Relaxed structures from a DFT study of these cases:
- bulk wurtzite AlN; stress-free
- bulk fluorite-type CoSi2; stress-free
- a shorted capacitor of wurtzite AlN (0001) between CoSi2(110) electrodes; 8 cation planes thick, fluorite-type CoSi2 strained to fit the film, abrupt single-domain model

They can include metastable forms, forms that only their symmetry keeps from distorting, and reference structures, such as a clean host or a free molecule. Many lattices were held, and may come from another functional. Learned potentials proposed many of the starting structures, and made any amorphous part.

A periodic stack of film and electrode (80 Al, 20 Co, 80 N and 40 Si atoms), relaxed in r2SCAN+rVV10 with its third lattice vector free:
220
Lattice="0 5.3705 0 -15.5034 0 0 5.802 -2.5488 29.542" pbc="T T T"
Al -12.401 0.061 0.013
Al -13.908 2.739 0.036
Al -10.894 2.738 0.04
Al -6.177 5.327 0.028
Al -3.122 5.328 0.025
N -9.292 0.001 1.845
N -0.008 0 1.84
N -7.771 2.668 1.813
N -1.529 2.667 1.809
N -12.401 0.047 1.91
N -6.225 -0.024 1.899
N -3.074 -0.024 1.896
N -13.963 2.703 1.909
N -10.841 2.703 1.913
N -4.649 2.682 1.857
Al -4.65 0.88 2.448
Al -13.961 0.91 2.487
Al -10.842 0.91 2.49
Al -7.756 0.894 2.477
Al -1.543 0.894 2.474
Al -12.402 3.612 2.477
Al -9.289 3.585 2.477
Al -6.21 3.552 2.462
Al -3.089 3.553 2.46
Al -0.011 3.585 2.475
N -4.649 0.884 4.343
N -3.094 3.564 4.349
N -13.962 0.898 4.371
N -10.841 0.898 4.373
N -7.754 0.898 4.359
N -1.545 0.898 4.357
N -12.402 3.588 4.368
N -9.29 3.587 4.362
N -6.205 3.564 4.35
N -0.01 3.587 4.36
Al -6.2 -0.01 4.948
Al -3.099 -0.009 4.948
Al -12.402 0.007 4.967
Al -9.297 0.002 4.978
Al -0.003 0.002 4.977
Al -13.955 2.693 4.963
Al -10.848 2.693 4.965
Al -7.749 2.682 4.975
Al -4.65 2.672 4.953
Al -1.55 2.682 4.974
N -6.2 -0.008 6.84
N -3.1 -0.007 6.839
N -4.65 2.678 6.842
N -12.403 0.005 6.854
N -9.299 -0.002 6.86
N -0.002 -0.002 6.859
N -13.955 2.689 6.851
N -10.85 2.689 6.853
N -7.75 2.681 6.857
N -1.55 2.681 6.856
Al -4.65 0.888 7.448
Al -13.954 0.899 7.457
Al -10.851 0.898 7.456
Al -7.745 0.89 7.458
Al -1.555 0.89 7.457
Al -12.403 3.584 7.454
Al -9.299 3.578 7.461
Al -6.196 3.575 7.454
Al -3.103 3.576 7.454
Al -0.001 3.579 7.461
N -10.85 0.896 9.343
N -7.746 0.889 9.342
N -4.65 0.888 9.336
N -1.554 0.89 9.342
N 1.549 0.896 9.343
N -12.402 3.581 9.341
N -9.298 3.577 9.345
N -6.198 3.574 9.342
N -3.102 3.574 9.342
N -0.001 3.577 9.346
Al -12.402 0.001 9.943
Al -9.299 -0.002 9.945
Al -6.197 -0.007 9.948
Al -3.102 -0.007 9.948
Al -0.002 -0.002 9.946
Al -10.851 2.686 9.945
Al -7.748 2.678 9.948
Al -4.65 2.675 9.949
Al -1.552 2.679 9.95
Al 1.551 2.686 9.948
N -12.403 0.005 11.829
N -9.301 0 11.831
N -6.199 -0.009 11.834
N -3.102 -0.009 11.834
N -0.001 0 11.832
N -10.853 2.689 11.833
N -7.751 2.677 11.836
N -4.651 2.669 11.837
N -1.551 2.678 11.838
N 1.552 2.689 11.835
Al -10.851 0.897 12.432
Al -7.748 0.885 12.443
Al -1.554 0.886 12.446
Al 1.549 0.897 12.434
Al -12.402 3.588 12.435
Al -9.299 3.581 12.433
Al -6.198 3.571 12.44
Al -3.103 3.572 12.441
Al -0.003 3.582 12.436
Al -4.65 0.879 12.454
N -10.852 0.905 14.319
N -7.75 0.878 14.333
N -4.652 0.865 14.347
N -1.554 0.88 14.336
N 1.549 0.905 14.321
N -12.402 3.6 14.325
N -9.299 3.584 14.319
N -6.198 3.565 14.321
N -3.104 3.567 14.322
N -0.003 3.587 14.322
Al -12.403 0.025 14.931
Al -9.312 0.002 14.935
Al 0.007 0.005 14.941
Al -10.85 2.695 14.909
Al -7.748 2.676 14.914
Al -4.651 2.666 14.931
Al -1.555 2.678 14.919
Al 1.548 2.697 14.909
Al -6.207 -0.029 14.958
Al -3.097 -0.028 14.962
N -9.332 0.011 16.831
N 0.028 0.016 16.84
N 3.101 0.059 16.828
N -4.651 2.646 16.797
N -10.861 2.726 16.798
N -7.763 2.671 16.787
N -1.539 2.676 16.79
N 1.563 2.73 16.795
N -6.221 -0.051 16.863
N -3.084 -0.048 16.868
Al -7.753 0.899 17.44
Al -4.654 0.861 17.433
Al -1.552 0.905 17.445
Al -9.292 3.585 17.414
Al -0.006 3.585 17.417
Al 3.102 3.637 17.389
Al -10.845 0.96 17.482
Al 1.547 0.966 17.486
Al -6.2 3.513 17.496
Al -3.102 3.514 17.506
Co -10.481 2.338 19.72
Co 1.159 2.359 19.719
Si -4.658 -1.649 19.85
Si 3.082 1.1 19.848
Co -6.583 2.446 19.804
Co -2.733 2.464 19.828
Si -8.542 -1.683 19.873
Si -0.774 -1.67 19.876
Si 3.103 -1.688 19.923
Si -8.498 1.117 19.882
Si -4.655 1.127 19.921
Si -0.834 1.137 19.891
Si -10.478 -1.624 21.617
Si 1.134 -1.6 21.596
Si -6.587 1.023 21.623
Si -10.465 1.061 21.639
Si 1.175 1.076 21.634
Si -6.605 -1.608 21.653
Si -2.752 -1.598 21.676
Co -8.558 -0.29 21.661
Co -4.66 -0.304 21.692
Co -0.773 -0.267 21.663
Co 3.099 -0.256 21.655
Si -2.708 1.055 21.657
Si -8.507 -1.655 23.506
Si -4.674 -1.664 23.521
Si -0.792 -1.588 23.526
Si 3.119 -1.58 23.519
Si -8.566 1.027 23.52
Si -4.651 1.034 23.534
Si -0.781 1.11 23.501
Si 3.065 1.113 23.49
Co -10.47 2.417 23.506
Co -6.607 2.367 23.472
Co -2.724 2.411 23.536
Co 1.156 2.455 23.471
Si -6.599 0.911 25.145
Si 1.148 -1.465 25.178
Si -10.481 -1.587 25.311
Si -2.736 -1.59 25.33
Si -2.72 1.047 25.335
Si -10.463 1.052 25.313
Si -6.607 -1.808 25.399
Si 1.157 1.224 25.377
Co -8.499 -0.389 25.521
Co -4.711 -0.382 25.531
Co -0.762 -0.177 25.495
Co 3.072 -0.169 25.485
Si -0.945 -1.645 27.066
Si 3.249 -1.635 27.062
Si -8.746 1.097 27.085
Si -4.453 1.103 27.092
Si -0.612 1.335 27.134
Si 2.916 1.338 27.13
Si -8.341 -1.898 27.188
Si -4.855 -1.9 27.189
Co -6.603 1.83 27.154
Co -2.71 2.432 27.177
Co 5.014 2.433 27.169
Co 1.156 2.919 27.176
N -1.881 -1.679 28.804
N 4.187 -1.679 28.798
N -9.64 1.038 28.828
N -3.56 1.036 28.835
N -0.426 0.982 28.934
N 2.73 0.984 28.931
N -8.162 -1.576 28.99
N -5.036 -1.576 28.992
N 1.152 -1.713 29.097
N -6.598 1.111 29.101
Al -2.005 0.107 29.446
Al 4.309 0.108 29.442
Al -9.699 -2.521 29.499
Al -3.5 -2.522 29.505
Al 1.153 0.077 29.495
